Relaxed structures: Fm-3m SrF2(110) on R-3m Ba2NF(10-14)

4 cells of SrF2(110) on 3 of Ba2NF(10-14), with [1-10] along [20-2-1]; the film is strained by +3.3% and −1.8% in the plane and −0.5% along its normal. The learned potential PET-MAD placed the film on the substrate, for up to three pairs of terminations. DFT then relaxed up to 6 Å on each side of the interface, with the rest of the substrate held and the rest of the film rigid, and the same atoms of each slab alone.

The interface (48 Ba, 96 F, 24 N and 36 Sr atoms), relaxed in r2SCAN+rVV10:
204
Lattice="0 8.0153 0 -11.9303 0 0 0 0 53.76" pbc="T T F"
Ba -11.925 0.511 7.441
Ba -7.949 0.511 7.441
Ba -3.972 0.511 7.441
F -9.929 6.34 7.629
F -5.952 6.34 7.629
F -1.975 6.34 7.629
Ba -7.96 4.147 7.667
Ba -3.983 4.147 7.667
Ba -0.006 4.147 7.667
N -9.937 2.205 7.789
N -5.961 2.205 7.789
N -1.984 2.205 7.789
F -11.925 0.23 10.236
F -7.948 0.23 10.236
F -3.972 0.23 10.236
Ba -9.947 2.364 10.331
Ba -5.97 2.364 10.331
Ba -1.993 2.364 10.331
N -7.954 4.272 10.351
N -3.977 4.272 10.351
N 0 4.272 10.351
Ba -9.944 6.12 10.455
Ba -5.967 6.12 10.455
Ba -1.99 6.12 10.455
F -9.942 2.158 13.234
F -5.965 2.158 13.234
F -1.988 2.158 13.234
Ba -7.953 4.276 13.154
Ba -3.977 4.276 13.154
Ba 0 4.276 13.154
N -9.942 6.165 13.234
N -5.965 6.165 13.234
N -1.988 6.165 13.234
Ba -7.953 0.039 13.315
Ba -3.977 0.039 13.315
Ba 0 0.039 13.315
Ba -9.942 6.249 15.977
Ba -5.965 6.249 15.977
Ba -1.988 6.249 15.977
N -7.953 0.123 16.057
N -3.977 0.123 16.057
N 0 0.123 16.057
Ba -9.942 2.012 16.138
Ba -5.965 2.012 16.138
Ba -1.988 2.012 16.138
F -7.953 4.131 16.057
F -3.977 4.131 16.057
F 0 4.131 16.057
Ba -7.953 0.207 18.8
Ba -3.977 0.207 18.8
Ba 0 0.207 18.8
N -9.942 2.096 18.88
N -5.965 2.096 18.88
N -1.988 2.096 18.88
F -9.942 6.104 18.88
F -5.965 6.104 18.88
F -1.988 6.104 18.88
Ba -7.953 3.985 18.96
Ba -3.977 3.985 18.96
Ba 0 3.985 18.96
Ba -9.942 2.18 21.622
Ba -5.965 2.18 21.622
Ba -1.988 2.18 21.622
F -7.953 0.061 21.703
F -3.977 0.061 21.703
F 0 0.061 21.703
N -7.953 4.069 21.703
N -3.977 4.069 21.703
N 0 4.069 21.703
Ba -9.942 5.958 21.783
Ba -5.965 5.958 21.783
Ba -1.988 5.958 21.783
Ba -0.001 4.094 24.389
Ba -0.003 7.851 24.43
F -9.895 1.982 24.549
F -2.017 1.983 24.546
Ba -7.925 4.134 24.47
Ba -4.007 4.132 24.467
N -9.893 5.948 24.513
N -2.019 5.943 24.515
N -5.957 6.001 24.514
Ba -4.04 7.849 24.757
Ba -7.895 7.851 24.755
F -5.957 2.001 24.949
N -11.929 0.052 26.93
F -11.925 3.903 27.16
Ba -10.086 6.085 27.229
Ba -1.844 6.083 27.229
Ba -10.066 1.796 27.284
Ba -1.869 1.795 27.279
N -8.023 7.976 27.517
N -3.901 7.978 27.514
Ba -5.965 6.096 27.735
Ba -5.965 1.771 27.797
F -8.148 3.954 27.767
F -3.769 3.954 27.768
F -1.67 1.957 29.948
F -10.253 1.956 29.95
F -10.258 5.899 30
F -1.664 5.899 30.001
F -7.367 1.974 30.135
F -4.556 1.974 30.134
F -7.364 5.883 30.122
F -4.559 5.884 30.12
Sr -8.743 7.925 30.086
Sr -3.18 7.926 30.084
Sr -8.809 3.936 30.212
Sr -3.113 3.936 30.212
Sr -11.927 1.901 31.932
Sr -11.927 5.943 31.936
F -10.421 7.938 32.026
F -1.503 7.939 32.026
F -10.433 3.913 32.06
F -1.489 3.913 32.061
Sr -5.961 1.92 32.175
F -7.437 3.925 32.194
F -4.486 3.925 32.194
Sr -5.961 5.927 32.167
F -7.42 7.93 32.151
F -4.503 7.931 32.15
F -10.473 1.912 34.079
F -1.45 1.912 34.079
Sr -8.986 3.918 34.146
Sr -2.938 3.918 34.146
F -10.472 5.925 34.077
F -1.451 5.925 34.077
Sr -8.982 7.926 34.117
Sr -2.941 7.926 34.117
F -7.479 1.912 34.154
F -4.444 1.913 34.154
F -7.478 5.925 34.152
F -4.445 5.926 34.152
Sr -11.927 1.911 36.149
Sr -5.962 1.911 36.149
F -10.428 3.916 36.148
F -7.462 3.914 36.149
F -4.463 3.916 36.148
F -1.497 3.914 36.149
Sr -11.927 5.919 36.149
Sr -5.962 5.919 36.149
F -10.428 7.923 36.148
F -7.462 7.922 36.149
F -4.463 7.923 36.148
F -1.497 7.922 36.149
F -10.444 1.91 38.181
F -7.446 1.912 38.18
F -4.479 1.91 38.181
F -1.481 1.912 38.18
Sr -8.945 3.915 38.181
Sr -2.98 3.915 38.181
F -10.444 5.918 38.181
F -7.446 5.92 38.18
F -4.479 5.918 38.181
F -1.481 5.92 38.18
Sr -8.945 7.923 38.181
Sr -2.98 7.923 38.181
Sr -11.927 1.911 40.213
Sr -5.962 1.911 40.213
F -10.428 3.916 40.212
F -7.462 3.914 40.212
F -4.463 3.916 40.212
F -1.497 3.914 40.212
Sr -11.927 5.919 40.213
Sr -5.962 5.919 40.213
F -10.428 7.923 40.212
F -7.462 7.922 40.212
F -4.463 7.923 40.212
F -1.497 7.922 40.212
Sr -8.944 3.916 42.219
Sr -2.979 3.916 42.219
Sr -8.944 7.923 42.219
Sr -2.979 7.923 42.219
F -10.445 1.91 42.256
F -7.44 1.911 42.256
F -4.48 1.91 42.256
F -1.475 1.911 42.256
F -10.445 5.918 42.256
F -7.44 5.918 42.256
F -4.48 5.918 42.256
F -1.475 5.918 42.256
F -10.434 3.913 44.248
F -7.457 3.913 44.247
F -4.469 3.913 44.248
F -1.492 3.913 44.247
F -10.434 7.92 44.248
F -7.457 7.92 44.247
F -4.469 7.92 44.248
F -1.492 7.92 44.247
Sr -11.927 1.909 44.35
Sr -5.962 1.909 44.35
Sr -11.927 5.917 44.35
Sr -5.962 5.917 44.35
Sr -8.944 3.911 46.136
Sr -2.979 3.911 46.136
Sr -8.944 7.918 46.136
Sr -2.979 7.918 46.136
F -10.335 1.907 46.289
F -7.553 1.907 46.287
F -4.369 1.907 46.289
F -1.588 1.907 46.287
F -10.335 5.915 46.289
F -7.553 5.915 46.287
F -4.369 5.915 46.289
F -1.588 5.915 46.287

The strained slab of Fm-3m SrF2(110) alone (72 F and 36 Sr atoms), relaxed in r2SCAN+rVV10:
108
Lattice="0 8.0153 0 -11.9303 0 0 0 0 30.24" pbc="T T F"
F -10.333 1.888 7.012
F -7.549 1.888 7.011
F -4.368 1.887 7.013
F -1.585 1.887 7.013
F -10.332 5.895 7.014
F -7.55 5.896 7.015
F -4.367 5.896 7.015
F -1.586 5.895 7.015
Sr -8.941 3.892 7.165
Sr -2.976 3.892 7.165
Sr -8.941 7.9 7.165
Sr -2.976 7.899 7.165
Sr -11.925 1.89 8.947
Sr -5.958 1.89 8.947
Sr -11.924 5.897 8.95
Sr -5.961 5.898 8.951
F -10.431 3.894 9.054
F -7.453 3.892 9.054
F -4.466 3.894 9.054
F -1.488 3.893 9.054
F -10.431 7.902 9.054
F -7.453 7.902 9.054
F -4.466 7.901 9.053
F -1.488 7.901 9.054
F -10.446 1.891 11.046
F -7.441 1.891 11.047
F -4.481 1.891 11.046
F -1.476 1.891 11.047
F -10.445 5.899 11.045
F -7.44 5.899 11.045
F -4.479 5.898 11.047
F -1.475 5.899 11.046
Sr -8.943 3.894 11.082
Sr -2.978 3.894 11.082
Sr -8.942 7.904 11.082
Sr -2.977 7.903 11.082
Sr -11.926 1.892 13.089
Sr -5.96 1.892 13.089
F -10.427 3.897 13.089
F -7.46 3.895 13.089
F -4.462 3.897 13.089
F -1.495 3.895 13.089
Sr -11.926 5.9 13.089
Sr -5.96 5.9 13.089
F -10.427 7.904 13.089
F -7.46 7.902 13.089
F -4.462 7.904 13.089
F -1.495 7.902 13.089
F -10.443 1.891 15.121
F -7.444 1.893 15.121
F -4.478 1.891 15.121
F -1.479 1.893 15.121
Sr -8.943 3.896 15.121
Sr -2.978 3.896 15.121
F -10.443 5.899 15.121
F -7.444 5.9 15.121
F -4.478 5.899 15.121
F -1.479 5.9 15.121
Sr -8.943 7.903 15.121
Sr -2.978 7.903 15.121
Sr -11.926 1.892 17.153
Sr -5.96 1.892 17.153
F -10.427 3.897 17.152
F -7.46 3.895 17.153
F -4.462 3.897 17.152
F -1.495 3.895 17.153
Sr -11.926 5.9 17.153
Sr -5.96 5.9 17.153
F -10.427 7.904 17.152
F -7.46 7.902 17.153
F -4.462 7.904 17.152
F -1.495 7.902 17.153
F -10.444 1.891 19.197
F -7.439 1.891 19.197
F -4.479 1.891 19.197
F -1.474 1.891 19.197
Sr -8.943 3.896 19.16
Sr -2.978 3.896 19.16
F -10.444 5.899 19.197
F -7.439 5.899 19.197
F -4.479 5.899 19.197
F -1.474 5.899 19.197
Sr -8.943 7.904 19.16
Sr -2.978 7.904 19.16
F -10.433 3.893 21.188
F -7.455 3.893 21.187
F -4.468 3.893 21.188
F -1.49 3.893 21.187
F -10.433 7.901 21.188
F -7.455 7.901 21.187
F -4.468 7.901 21.188
F -1.49 7.901 21.187
Sr -11.926 1.89 21.291
Sr -5.961 1.89 21.291
Sr -11.926 5.897 21.291
Sr -5.961 5.897 21.291
Sr -8.943 3.892 23.077
Sr -2.978 3.892 23.077
Sr -8.943 7.899 23.077
Sr -2.978 7.899 23.077
F -10.333 1.888 23.229
F -7.552 1.888 23.228
F -4.368 1.888 23.229
F -1.587 1.888 23.228
F -10.333 5.895 23.229
F -7.552 5.896 23.228
F -4.368 5.895 23.229
F -1.587 5.896 23.228
